Relaxed surfaces of NbZnIr (F-43m)

Miller indices refer to the conventional cell with roughly a = 6.0 Å. A slab's termination, or an adsorbate's site, needn't be the most stable one. Unless it was free, the lattice is the bulk crystal's, which may come from another functional.

A (110) slab (10 Ir, 10 Nb and 10 Zn atoms), relaxed in r2SCAN with the first 12 atoms held:
30
Lattice="4.2494 0 0 0 12.0193 0 0 0 25.4036" pbc="T T F"
Nb 0 0 11.639
Ir 2.125 1.502 11.639
Zn 0 3.005 11.639
Nb 0 6.01 11.639
Ir 2.125 7.512 11.639
Zn 0 9.014 11.639
Zn 2.125 0 13.764
Nb 2.125 3.005 13.764
Ir 0 4.507 13.764
Zn 2.125 6.01 13.764
Nb 2.125 9.014 13.764
Ir 0 10.517 13.764
Ir 2.125 2.347 8.06
Zn 2.125 11.856 8.563
Zn 0 7.799 8.889
Nb 0 1.526 9.24
Zn 2.125 6.496 9.175
Ir 0 4.94 9.413
Ir 0 10.712 9.453
Nb 2.125 9.352 9.853
Nb 2.125 3.699 10.021
Nb 0 0.677 15.395
Nb 0 6.446 15.46
Ir 2.125 1.938 15.984
Ir 2.125 7.737 15.979
Zn 0 3.494 16.218
Nb 2.125 10.507 16.177
Zn 2.125 4.831 16.406
Zn 0 8.83 16.975
Ir 0 11.359 17.355

A (110) slab (5 Ir, 5 Nb and 5 Zn atoms), relaxed in r2SCAN:
15
Lattice="4.2494 0 0 0 6.0096 0 0 0 23.2789" pbc="T T F"
Zn 0 3.144 7.199
Ir 2.125 1.587 7.665
Nb 0 1.034 8.985
Zn 2.125 5.609 9.445
Ir 0 4.293 9.488
Nb 2.125 2.911 9.699
Ir 2.125 1.139 11.639
Zn 0 2.667 11.639
Nb 0 5.662 11.639
Nb 2.125 2.911 13.58
Ir 0 4.293 13.791
Zn 2.125 5.609 13.834
Nb 0 1.034 14.294
Ir 2.125 1.587 15.614
Zn 0 3.144 16.08

A (331) slab (8 Ir, 8 Nb and 8 Zn atoms), relaxed in r2SCAN with the first 9 atoms held:
24
Lattice="4.2494 0 0 2.1247 9.2615 0 0 0 25.465" pbc="T T F"
Zn 4.249 3.9 11.181
Ir 2.125 2.437 11.526
Nb 4.249 0.975 11.871
Zn 2.125 7.312 12.56
Ir 4.249 5.849 12.905
Nb 2.125 4.387 13.249
Zn 2.125 1.462 13.939
Ir 0 0 14.284
Nb 4.249 7.799 14.628
Ir 2.125 2.343 7.869
Zn 2.125 6.69 8.292
Ir 4.249 5.22 8.71
Zn 2.125 0.059 9.036
Nb 4.249 1.856 9.226
Nb 2.125 4.11 9.462
Ir 2.125 8.451 10.117
Nb 4.25 6.911 10.549
Nb 4.25 2.107 15.681
Ir 2.125 3.499 15.736
Nb 2.125 6.108 15.701
Zn 4.249 4.626 16.75
Zn 2.125 0.813 16.925
Ir 4.25 7.147 16.931
Zn 2.125 8.733 16.93

A (210) slab (16 Ir, 16 Nb and 16 Zn atoms, net moment 0.8 μB), relaxed in r2SCAN with the first 14 atoms held:
48
Lattice="6.0096 0 0 0 13.4379 0 0 0 25.5304" pbc="T T F"
Ir 4.507 3.359 11.421
Ir 1.502 10.078 11.421
Nb 0 1.344 12.093
Zn 3.005 1.344 12.093
Zn 0 8.063 12.093
Nb 3.005 8.063 12.093
Ir 1.502 6.047 12.765
Ir 4.507 12.766 12.765
Zn 0 4.031 13.437
Nb 3.005 4.031 13.437
Nb 0 10.75 13.437
Zn 3.005 10.75 13.437
Ir 1.502 2.016 14.109
Ir 4.507 8.735 14.109
Zn 2.635 13.315 7.906
Ir 3.368 2.353 8.143
Zn 5.805 3.005 8.572
Zn 4.038 5.021 8.63
Ir 1.27 5.071 8.803
Ir 4.397 11.791 8.893
Zn 2.97 9.708 9.189
Nb 5.846 9.603 9.537
Nb 4.555 0.879 9.745
Nb 1.672 7.465 9.789
Ir 1.255 0.782 9.903
Ir 4.451 7.494 9.934
Nb 2.194 3.121 10.088
Nb 5.908 5.433 10.821
Zn 0.039 12.114 10.816
Nb 2.874 12.119 10.809
Zn 3.154 5.506 10.972
Zn 0.149 13.307 14.558
Zn 3.044 6.699 14.715
Nb 5.879 6.694 14.722
Nb 2.903 13.38 14.709
Nb 5.199 2.254 15.442
Ir 4.259 4.593 15.627
Ir 1.446 11.319 15.596
Nb 4.677 11.348 15.741
Nb 1.551 4.496 15.785
Nb 2.842 9.21 15.993
Zn 5.975 9.105 16.342
Ir 1.392 7.022 16.637
Ir 4.275 0.304 16.727
Zn 1.033 0.354 16.9
Zn 2.8 2.37 16.958
Ir 0.363 3.022 17.388
Zn 5.64 5.499 17.625

A (311) slab (12 Ir, 12 Nb and 12 Zn atoms), relaxed in r2SCAN with the first 14 atoms held:
36
Lattice="7.3603 0 0 2.4534 8.1371 0 0 0 25.6518" pbc="T T F"
Ir 2.453 3.699 11.014
Ir 3.68 7.767 11.014
Zn 6.134 0.37 11.467
Zn 7.36 4.438 11.467
Nb 1.227 1.849 12.373
Nb 2.453 5.918 12.373
Ir 6.134 2.589 12.826
Ir 7.36 6.658 12.826
Zn 3.68 3.329 13.279
Zn 4.907 7.397 13.279
Nb 4.907 0.74 14.185
Nb 6.134 4.808 14.185
Ir 2.453 1.479 14.638
Ir 3.68 5.548 14.638
Ir 1.209 1.863 7.383
Zn 5.984 2.57 7.687
Zn 8.26 6.307 8.705
Nb 7.4 0.477 8.997
Ir 4.936 0.625 9.122
Nb 8.207 3.514 9.084
Ir 6.082 4.844 9.136
Zn 2.621 1.444 9.639
Zn 3.558 5.564 9.632
Nb 4.989 2.933 10.48
Nb 6.14 6.985 10.601
Zn 7.355 2.26 15.117
Zn 8.542 6.269 15.125
Nb 2.196 3.791 15.752
Nb 3.276 7.884 15.778
Nb 4.889 2.966 15.898
Nb 6.085 7.034 16.184
Ir 5.719 0.466 16.481
Ir 6.98 4.575 16.471
Zn 3.144 1.534 17.304
Zn 4.237 5.124 17.313
Ir 4.378 7.562 17.871
